Relaxed structures: Cmcm TiSi2(010) on Pm-3m MgAg(110)

6 cells of TiSi2(010) on 5 of MgAg(110), with [201] along [1-1-2]; the film is strained by +3.4% and −1.9% in the plane and −0.1% along its normal. The learned potential PET-MAD placed the film on the substrate, for up to three pairs of terminations. DFT then relaxed up to 6 Å on each side of the interface, with the rest of the substrate held and the rest of the film rigid, and the same atoms of each slab alone.

The interface (25 Ag, 25 Mg, 48 Si and 24 Ti atoms), relaxed in r2SCAN+rVV10:
122
Lattice="-6.5716 4.6468 0 -3.2858 -9.2937 0 0 0 38.4" pbc="T T F"
Mg -3.285 -9.292 7.574
Mg -6.571 -4.646 7.574
Mg -3.285 -4.645 7.574
Mg -6.571 0.001 7.574
Mg -3.285 0.001 7.574
Ag -4.927 -6.969 7.791
Ag -8.213 -2.322 7.791
Ag -4.927 -2.322 7.791
Ag -1.642 -2.322 7.791
Ag -4.927 2.325 7.791
Ag -8.215 -4.649 9.931
Ag -4.929 -4.649 9.931
Ag -1.643 -4.649 9.931
Ag -4.929 -0.002 9.931
Ag -1.643 -0.002 9.931
Mg -3.285 -6.972 10.006
Mg -6.571 -2.326 10.006
Mg -3.285 -2.326 10.006
Mg -6.571 2.321 10.006
Mg -3.285 2.321 10.006
Ag -4.929 -6.97 12.27
Mg -6.572 -4.647 12.27
Mg -3.286 -4.647 12.27
Ag -8.214 -2.323 12.27
Ag -4.929 -2.323 12.27
Ag -1.643 -2.323 12.27
Mg -6.572 0 12.27
Mg -3.286 0 12.27
Mg 0 0 12.27
Ag -4.929 2.323 12.27
Ag -8.342 -4.572 14.542
Ag -8.118 -0.119 14.503
Mg -6.604 -6.875 14.629
Mg -3.365 -6.946 14.593
Ag -4.886 -4.649 14.645
Mg -6.482 -2.394 14.587
Ag -1.68 -0.03 14.553
Ag -4.872 0.081 14.561
Mg -6.611 2.314 14.626
Mg -3.274 -2.324 14.691
Ag -8.214 -2.31 16.77
Mg -7.016 -4.773 16.901
Mg -3.166 0.422 16.898
Mg -3.45 -8.994 16.976
Mg -2.393 -4.445 17.041
Ag -1.593 -1.937 17.012
Mg -6.071 -0.562 16.982
Ag -5.293 2.13 17.044
Ag -4.721 -6.273 17.057
Ag -4.729 -3.144 17.063
Si -6.789 -6.672 18.833
Si -6.963 1.175 18.878
Si -8.448 -3.545 19.042
Si -1.976 -0.458 19.135
Si -5.267 -1.952 19.244
Si -3.627 -5.14 19.263
Ti -4.397 -7.464 19.741
Ti -6.026 -4.329 19.729
Ti -2.842 -2.774 19.685
Ti -7.709 -1.191 19.684
Ti -4.458 0.374 19.687
Ti -6.065 3.454 19.685
Si -2.775 -6.641 21.637
Si -7.703 -5.085 21.63
Si -4.433 -3.542 21.649
Si -1.142 -1.982 21.613
Si -6.077 -0.423 21.626
Si -2.786 1.105 21.634
Si -5.246 1.899 21.649
Si -3.588 -8.971 21.684
Si -5.244 -5.875 21.675
Si -1.969 -4.304 21.654
Si -6.893 -2.758 21.659
Si -3.616 -1.211 21.659
Ti -6.894 -6.635 23.666
Ti -3.601 -5.086 23.661
Ti -8.528 -3.537 23.672
Ti -5.252 -1.984 23.658
Ti -1.963 -0.442 23.658
Ti -6.892 1.115 23.656
Si -4.427 -7.408 24.244
Si -6.07 -4.31 24.244
Si -2.784 -2.761 24.244
Si -7.713 -1.212 24.244
Si -4.427 0.337 24.244
Si -6.07 3.435 24.244
Si -2.783 -6.636 25.796
Si -7.711 -5.087 25.796
Si -4.425 -3.538 25.796
Si -1.14 -1.989 25.796
Si -6.068 -0.441 25.796
Si -2.783 1.108 25.796
Ti -3.603 -8.96 26.377
Ti -5.246 -5.863 26.377
Ti -1.96 -4.314 26.377
Ti -6.888 -2.765 26.377
Ti -3.603 -1.216 26.377
Ti -5.246 1.882 26.377
Si -4.425 -7.407 28.401
Si -6.889 -6.63 28.363
Si -3.603 -5.082 28.363
Si -6.068 -4.309 28.401
Si -8.532 -3.532 28.363
Si -2.782 -2.76 28.401
Si -5.246 -1.984 28.363
Si -7.71 -1.211 28.401
Si -1.961 -0.435 28.363
Si -4.425 0.338 28.401
Si -6.889 1.114 28.363
Si -6.068 3.436 28.401
Ti -2.783 -6.634 30.345
Ti -7.712 -5.085 30.345
Ti -4.426 -3.536 30.345
Ti -1.14 -1.987 30.345
Ti -6.069 -0.438 30.345
Ti -2.783 1.11 30.345
Si -3.603 -8.959 30.927
Si -5.246 -5.861 30.927
Si -1.96 -4.312 30.927
Si -6.889 -2.763 30.927
Si -3.603 -1.214 30.927
Si -5.246 1.883 30.927

The strained slab of Cmcm TiSi2(010) alone (48 Si and 24 Ti atoms), relaxed in r2SCAN+rVV10:
72
Lattice="-6.5716 4.6468 0 -3.2858 -9.2937 0 0 0 25.6" pbc="T T F"
Si -6.881 -6.631 7.021
Si -3.595 -5.082 7.021
Si -8.524 -3.533 7.021
Si -5.238 -1.984 7.021
Si -1.952 -0.435 7.021
Si -6.881 1.114 7.021
Ti -4.417 -7.405 7.481
Ti -6.06 -4.307 7.481
Ti -2.774 -2.758 7.481
Ti -7.702 -1.209 7.481
Ti -4.417 0.34 7.481
Ti -6.059 3.438 7.481
Si -2.774 -6.63 9.422
Si -7.703 -5.082 9.422
Si -4.417 -3.533 9.421
Si -1.131 -1.984 9.421
Si -6.06 -0.435 9.421
Si -2.774 1.114 9.421
Si -3.595 -8.954 9.457
Si -5.238 -5.856 9.457
Si -1.952 -4.307 9.457
Si -6.881 -2.758 9.457
Si -3.595 -1.209 9.457
Si -5.238 1.889 9.457
Ti -6.881 -6.63 11.438
Ti -3.596 -5.081 11.438
Ti -8.524 -3.533 11.438
Ti -5.238 -1.984 11.438
Ti -1.953 -0.435 11.438
Ti -6.881 1.114 11.438
Si -4.418 -7.404 12.027
Si -6.06 -4.306 12.027
Si -2.775 -2.757 12.027
Si -7.703 -1.208 12.027
Si -4.418 0.341 12.027
Si -6.06 3.438 12.027
Si -2.773 -6.633 13.579
Si -7.702 -5.084 13.579
Si -4.416 -3.535 13.579
Si -1.13 -1.986 13.579
Si -6.059 -0.437 13.579
Si -2.773 1.112 13.579
Ti -3.593 -8.957 14.16
Ti -5.236 -5.859 14.16
Ti -1.95 -4.31 14.16
Ti -6.879 -2.761 14.16
Ti -3.593 -1.212 14.16
Ti -5.236 1.886 14.16
Si -6.88 -6.627 16.145
Si -3.594 -5.078 16.145
Si -8.523 -3.529 16.145
Si -5.237 -1.98 16.145
Si -1.951 -0.431 16.145
Si -6.88 1.118 16.145
Si -4.415 -7.403 16.183
Si -6.058 -4.305 16.183
Si -2.772 -2.756 16.183
Si -7.701 -1.207 16.183
Si -4.415 0.342 16.183
Si -6.058 3.44 16.183
Ti -2.774 -6.631 18.128
Ti -7.702 -5.082 18.128
Ti -4.417 -3.533 18.128
Ti -1.131 -1.984 18.128
Ti -6.06 -0.435 18.128
Ti -2.774 1.114 18.128
Si -3.594 -8.956 18.709
Si -5.237 -5.858 18.709
Si -1.951 -4.309 18.709
Si -6.88 -2.76 18.709
Si -3.594 -1.211 18.709
Si -5.237 1.887 18.709

The interface (25 Ag, 25 Mg, 48 Si and 24 Ti atoms), relaxed in r2SCAN+rVV10:
122
Lattice="-6.5716 4.6468 0 -3.2858 -9.2937 0 0 0 38.4" pbc="T T F"
Mg -3.285 -9.292 7.682
Mg -6.571 -4.646 7.682
Mg -3.285 -4.645 7.682
Mg -6.571 0.001 7.682
Mg -3.285 0.001 7.682
Ag -4.927 -6.969 7.899
Ag -8.213 -2.322 7.899
Ag -4.927 -2.322 7.899
Ag -1.642 -2.322 7.899
Ag -4.927 2.325 7.899
Ag -8.215 -4.649 10.039
Ag -4.929 -4.649 10.039
Ag -1.643 -4.649 10.039
Ag -4.929 -0.002 10.039
Ag -1.643 -0.002 10.039
Mg -3.285 -6.972 10.114
Mg -6.571 -2.326 10.114
Mg -3.285 -2.326 10.114
Mg -6.571 2.321 10.114
Mg -3.285 2.321 10.114
Ag -4.929 -6.97 12.378
Mg -6.572 -4.647 12.378
Mg -3.286 -4.647 12.378
Ag -8.214 -2.323 12.378
Ag -4.929 -2.323 12.378
Ag -1.643 -2.323 12.378
Mg -6.572 0 12.378
Mg -3.286 0 12.378
Mg 0 0 12.378
Ag -4.929 2.323 12.378
Ag -4.93 -4.652 14.625
Ag -1.671 -4.576 14.648
Mg -6.606 -2.319 14.622
Mg -3.246 -6.949 14.673
Ag -8.21 -4.653 14.729
Mg -3.283 -2.286 14.728
Ag -4.926 -0.025 14.74
Ag -1.624 0.029 14.762
Mg -6.536 2.338 14.758
Mg -3.309 2.29 14.804
Ag -5.097 -2.223 16.919
Mg -6.768 -0.003 16.933
Ag -4.72 -7.007 16.996
Mg -6.412 -4.777 16.969
Mg -3.345 -4.522 16.974
Ag -8.151 -2.42 17.026
Mg -9.748 -4.616 17.112
Ag -1.625 -2.272 17.058
Mg -3.333 -0.03 17.25
Ag -5.012 2.319 17.39
Ti -2.55 -5.853 19.414
Ti -4.117 -2.705 19.403
Ti -5.891 -7.341 19.472
Ti -7.56 -4.263 19.48
Ti -0.929 -1.18 19.543
Ti -5.768 0.375 19.529
Si -6.631 -1.953 19.636
Si -5.035 -5.015 19.684
Si -1.686 -3.537 19.674
Si -3.428 -8.145 19.819
Si -3.352 -0.386 19.993
Si -5.039 2.717 19.972
Si -3.36 -4.267 21.382
Si -8.29 -2.706 21.413
Si -6.632 -5.787 21.466
Si -5.049 -1.211 21.463
Si -1.71 0.41 21.528
Si -6.699 1.9 21.49
Ti -4.189 -6.569 22.124
Ti -9.125 -5.04 22.136
Ti -5.829 -3.5 22.122
Ti -2.556 -1.947 22.129
Ti -7.487 -0.406 22.128
Ti -4.2 1.158 22.13
Si -3.372 -8.132 24.114
Si -5.838 -7.359 24.079
Si -2.552 -5.813 24.067
Si -5.014 -5.039 24.109
Si -7.482 -4.263 24.071
Si -1.73 -3.494 24.113
Si -4.192 -2.722 24.069
Si -6.659 -1.947 24.111
Si -0.909 -1.168 24.084
Si -3.373 -0.396 24.118
Si -5.838 0.374 24.078
Si -5.019 2.705 24.122
Ti -6.659 -5.815 26.082
Ti -3.373 -4.266 26.082
Ti -8.302 -2.717 26.082
Ti -5.016 -1.168 26.082
Ti -1.73 0.381 26.082
Ti -6.659 1.93 26.082
Si -4.195 -6.59 26.702
Si -9.123 -5.041 26.702
Si -5.838 -3.492 26.702
Si -2.552 -1.943 26.702
Si -7.481 -0.394 26.702
Si -4.195 1.155 26.702
Si -5.838 -7.368 28.288
Si -2.553 -5.819 28.288
Si -7.481 -4.27 28.288
Si -4.196 -2.721 28.288
Si -0.91 -1.172 28.288
Si -5.838 0.377 28.288
Ti -3.373 -8.142 28.802
Ti -5.016 -5.045 28.802
Ti -1.73 -3.496 28.802
Ti -6.659 -1.947 28.802
Ti -3.373 -0.398 28.802
Ti -5.016 2.7 28.802
Si -4.204 -6.591 30.828
Si -6.659 -5.819 30.801
Si -9.133 -5.042 30.828
Si -3.373 -4.27 30.801
Si -5.847 -3.493 30.828
Si -8.302 -2.721 30.801
Si -2.562 -1.944 30.828
Si -5.016 -1.172 30.801
Si -7.49 -0.395 30.828
Si -1.73 0.377 30.801
Si -4.204 1.154 30.828
Si -6.659 1.926 30.801

The strained slab of Cmcm TiSi2(010) alone (48 Si and 24 Ti atoms), relaxed in r2SCAN+rVV10:
72
Lattice="-6.5716 4.6468 0 -3.2858 -9.2937 0 0 0 25.6" pbc="T T F"
Ti -5.84 -7.36 7.138
Ti -2.551 -5.811 7.139
Ti -7.482 -4.263 7.139
Ti -4.194 -2.714 7.138
Ti -0.91 -1.164 7.137
Ti -5.838 0.385 7.137
Si -3.374 -8.134 7.33
Si -5.016 -5.037 7.345
Si -1.73 -3.488 7.328
Si -6.659 -1.939 7.333
Si -3.374 -0.39 7.33
Si -5.018 2.708 7.33
Si -6.662 -5.813 9.053
Si -3.371 -4.261 9.053
Si -8.303 -2.714 9.052
Si -5.016 -1.165 9.051
Si -1.731 0.385 9.05
Si -6.66 1.933 9.05
Ti -4.195 -6.585 9.723
Ti -9.125 -5.037 9.723
Ti -5.838 -3.489 9.723
Ti -2.552 -1.938 9.723
Ti -7.481 -0.391 9.723
Ti -4.196 1.158 9.723
Si -3.374 -8.135 11.713
Si -5.839 -7.359 11.675
Si -2.553 -5.81 11.675
Si -5.017 -5.037 11.713
Si -7.482 -4.261 11.675
Si -1.731 -3.488 11.713
Si -4.196 -2.712 11.675
Si -6.66 -1.939 11.713
Si -0.91 -1.163 11.675
Si -3.374 -0.39 11.713
Si -5.839 0.385 11.675
Si -5.017 2.708 11.713
Ti -6.661 -5.81 13.678
Ti -3.375 -4.261 13.678
Ti -8.303 -2.712 13.678
Ti -5.018 -1.163 13.678
Ti -1.732 0.386 13.678
Ti -6.661 1.935 13.678
Si -4.196 -6.585 14.298
Si -9.125 -5.036 14.298
Si -5.839 -3.487 14.298
Si -2.553 -1.938 14.298
Si -7.482 -0.389 14.298
Si -4.196 1.16 14.298
Si -5.84 -7.363 15.884
Si -2.554 -5.814 15.884
Si -7.483 -4.265 15.884
Si -4.197 -2.716 15.884
Si -0.911 -1.167 15.884
Si -5.84 0.382 15.884
Ti -3.375 -8.137 16.398
Ti -5.018 -5.039 16.398
Ti -1.732 -3.491 16.398
Ti -6.661 -1.942 16.398
Ti -3.375 -0.393 16.398
Ti -5.018 2.705 16.398
Si -4.206 -6.586 18.425
Si -6.661 -5.814 18.397
Si -9.135 -5.037 18.425
Si -3.375 -4.265 18.397
Si -5.849 -3.488 18.425
Si -8.303 -2.716 18.397
Si -2.563 -1.939 18.425
Si -5.018 -1.167 18.397
Si -7.492 -0.39 18.425
Si -1.732 0.382 18.397
Si -4.206 1.159 18.425
Si -6.661 1.931 18.397

The interface (25 Ag, 25 Mg, 48 Si and 24 Ti atoms), relaxed in r2SCAN+rVV10:
122
Lattice="-6.5716 4.6468 0 -3.2858 -9.2937 0 0 0 36" pbc="T T F"
Mg -3.285 -9.292 6.558
Mg -6.571 -4.646 6.558
Mg -3.285 -4.645 6.558
Mg -6.571 0.001 6.558
Mg -3.285 0.001 6.558
Ag -4.927 -6.969 6.774
Ag -8.213 -2.322 6.774
Ag -4.927 -2.322 6.774
Ag -1.642 -2.322 6.774
Ag -4.927 2.325 6.774
Ag -8.215 -4.649 8.915
Ag -4.929 -4.649 8.915
Ag -1.643 -4.649 8.915
Ag -4.929 -0.002 8.915
Ag -1.643 -0.002 8.915
Mg -3.285 -6.972 8.99
Mg -6.571 -2.326 8.99
Mg -3.285 -2.326 8.99
Mg -6.571 2.321 8.99
Mg -3.285 2.321 8.99
Ag -4.929 -6.97 11.254
Mg -6.572 -4.647 11.254
Mg -3.286 -4.647 11.254
Ag -8.214 -2.323 11.254
Ag -4.929 -2.323 11.254
Ag -1.643 -2.323 11.254
Mg -6.572 0 11.254
Mg -3.286 0 11.254
Mg 0 0 11.254
Ag -4.929 2.323 11.254
Mg -6.604 -2.291 13.535
Mg -3.285 -2.318 13.505
Mg -6.539 2.299 13.536
Mg -6.499 -6.961 13.585
Mg -3.361 -6.971 13.586
Ag -4.992 -4.6 13.583
Ag -1.689 -4.644 13.628
Ag -4.882 0.007 13.634
Ag -1.578 -0.042 13.583
Ag -8.216 -4.64 13.656
Ag -1.692 -2.401 15.792
Ag -8.284 -2.279 15.776
Ag -4.878 -2.224 15.783
Mg -6.577 0.004 15.85
Ag -4.862 2.294 15.775
Mg -3.386 -4.624 15.864
Mg -3.179 0.005 15.867
Mg -6.585 -4.479 15.987
Mg -6.556 4.499 16
Ag -4.927 -6.951 16.285
Si -4.923 -3.089 18.24
Si -7.376 -2.279 18.244
Si -1.641 -1.484 18.241
Si -5.753 2.36 18.246
Si -3.195 -6.133 18.269
Si -8.207 -4.606 18.318
Si -2.409 -3.809 18.291
Si -4.151 -0.766 18.3
Si -3.368 1.559 18.267
Si -4.098 -8.469 18.388
Si -5.75 -5.399 18.387
Si -6.564 0.039 18.434
Ti -7.395 -6.178 20.301
Ti -4.105 -4.606 20.293
Ti -9.023 -3.039 20.3
Ti -5.747 -1.533 20.313
Ti -2.456 0.036 20.296
Ti -7.385 1.61 20.31
Si -4.923 -6.932 20.915
Si -6.57 -3.849 20.903
Si -3.28 -2.285 20.904
Si -8.204 -0.721 20.898
Si -4.927 0.798 20.899
Si -6.562 3.926 20.904
Si -3.276 -6.153 22.478
Si -8.209 -4.608 22.481
Si -4.924 -3.063 22.479
Si -1.636 -1.507 22.479
Si -6.566 0.039 22.482
Si -3.284 1.584 22.479
Ti -4.101 -8.481 23.063
Ti -5.744 -5.383 23.063
Ti -2.459 -3.834 23.063
Ti -7.387 -2.285 23.063
Ti -4.101 -0.736 23.063
Ti -5.744 2.362 23.063
Si -7.39 -6.155 25.038
Si -4.104 -4.607 25.038
Si -9.033 -3.058 25.038
Si -5.747 -1.509 25.038
Si -2.461 0.04 25.038
Si -7.39 1.589 25.038
Si -4.928 -6.93 25.055
Si -6.57 -3.832 25.055
Si -3.285 -2.283 25.055
Si -8.213 -0.735 25.055
Si -4.927 0.814 25.055
Si -6.57 3.912 25.055
Ti -3.282 -6.157 27.003
Ti -8.211 -4.608 27.003
Ti -4.925 -3.059 27.003
Ti -1.639 -1.51 27.003
Ti -6.568 0.039 27.003
Ti -3.282 1.588 27.003
Si -4.104 -8.48 27.663
Si -5.747 -5.382 27.663
Si -2.461 -3.833 27.663
Si -7.389 -2.284 27.663
Si -4.104 -0.735 27.663
Si -5.747 2.363 27.663
Si -7.389 -6.157 29.366
Si -4.103 -4.608 29.366
Si -9.032 -3.059 29.366
Si -5.746 -1.511 29.366
Si -2.46 0.038 29.366
Si -7.389 1.587 29.366
Ti -4.924 -6.932 29.574
Ti -6.567 -3.834 29.574
Ti -3.281 -2.285 29.574
Ti -8.21 -0.736 29.574
Ti -4.924 0.813 29.574
Ti -6.567 3.91 29.574

The strained slab of Cmcm TiSi2(010) alone (48 Si and 24 Ti atoms), relaxed in r2SCAN+rVV10:
72
Lattice="-6.5716 4.6468 0 -3.2858 -9.2937 0 0 0 25.6" pbc="T T F"
Si -3.28 -6.153 7.081
Si -8.208 -4.604 7.082
Si -4.923 -3.054 7.082
Si -1.637 -1.506 7.083
Si -6.566 0.044 7.082
Si -3.279 1.591 7.082
Si -4.102 -8.476 7.206
Si -5.744 -5.377 7.206
Si -2.458 -3.829 7.206
Si -7.387 -2.281 7.206
Si -4.101 -0.731 7.207
Si -5.745 2.367 7.206
Ti -7.387 -6.152 9.204
Ti -4.101 -4.603 9.204
Ti -9.03 -3.055 9.204
Ti -5.744 -1.505 9.204
Ti -2.459 0.043 9.205
Ti -7.387 1.592 9.205
Si -4.923 -6.927 9.685
Si -6.566 -3.829 9.685
Si -3.28 -2.28 9.685
Si -8.209 -0.731 9.685
Si -4.923 0.818 9.685
Si -6.566 3.916 9.685
Si -3.28 -6.152 11.297
Si -8.209 -4.603 11.298
Si -4.923 -3.055 11.298
Si -1.637 -1.506 11.298
Si -6.566 0.043 11.298
Si -3.28 1.592 11.298
Ti -4.101 -8.476 11.917
Ti -5.744 -5.378 11.917
Ti -2.458 -3.829 11.917
Ti -7.387 -2.28 11.917
Ti -4.101 -0.731 11.917
Ti -5.744 2.367 11.917
Si -4.927 -6.926 13.908
Si -7.389 -6.151 13.892
Si -4.103 -4.602 13.892
Si -6.57 -3.828 13.908
Si -9.032 -3.053 13.892
Si -3.284 -2.279 13.908
Si -5.746 -1.504 13.892
Si -8.213 -0.73 13.908
Si -2.46 0.045 13.892
Si -4.927 0.819 13.908
Si -7.389 1.594 13.892
Si -6.57 3.917 13.908
Ti -3.281 -6.152 15.857
Ti -8.21 -4.603 15.857
Ti -4.924 -3.054 15.857
Ti -1.639 -1.506 15.857
Ti -6.567 0.043 15.857
Ti -3.281 1.592 15.857
Si -4.103 -8.475 16.517
Si -5.746 -5.377 16.517
Si -2.46 -3.828 16.517
Si -7.389 -2.279 16.517
Si -4.103 -0.73 16.517
Si -5.746 2.368 16.517
Si -7.388 -6.153 18.22
Si -4.103 -4.604 18.22
Si -9.031 -3.055 18.22
Si -5.745 -1.506 18.22
Si -2.46 0.043 18.22
Si -7.388 1.592 18.22
Ti -4.924 -6.927 18.427
Ti -6.567 -3.829 18.427
Ti -3.281 -2.28 18.427
Ti -8.21 -0.731 18.427
Ti -4.924 0.817 18.427
Ti -6.567 3.915 18.427
